Relaxed surfaces of Sc2LuN3 (P-3m1)

Miller indices refer to the conventional cell with roughly a = 3.2 Å, c = 7.9 Å. A slab's termination, or an adsorbate's site, needn't be the most stable one. Unless it was free, the lattice is the bulk crystal's, which may come from another functional.

A (10-12) slab (5 Lu, 15 N and 10 Sc atoms), relaxed in r2SCAN:
30
Lattice="3.2397 0 0 0 9.713 0 0 0 24.4713" pbc="T T F"
Lu 0 6.49 7.636
Sc 0 3.187 7.737
N 1.62 4.795 7.667
N 1.62 8.153 7.736
Sc 0 0.015 7.781
N 1.62 1.598 7.764
Sc 1.62 1.583 9.945
N 0 3.183 9.914
Lu 1.62 4.864 9.932
N 0 6.524 9.933
Sc 1.62 8.103 9.952
N 0 9.7 9.956
N 1.62 1.554 12.211
Lu 0 3.23 12.236
N 1.62 8.086 12.236
Sc 0 9.673 12.219
N 1.62 4.905 12.26
Sc 0 6.5 12.253
Lu 1.62 1.595 14.539
Sc 1.62 4.876 14.527
N 0 6.473 14.515
Sc 1.62 8.069 14.52
N 0 9.649 14.539
N 0 3.276 14.557
Sc 0 3.273 16.735
N 1.62 4.861 16.707
Sc 0 6.445 16.691
N 1.62 8.02 16.736
N 1.62 1.665 16.804
Lu 0 9.682 16.835
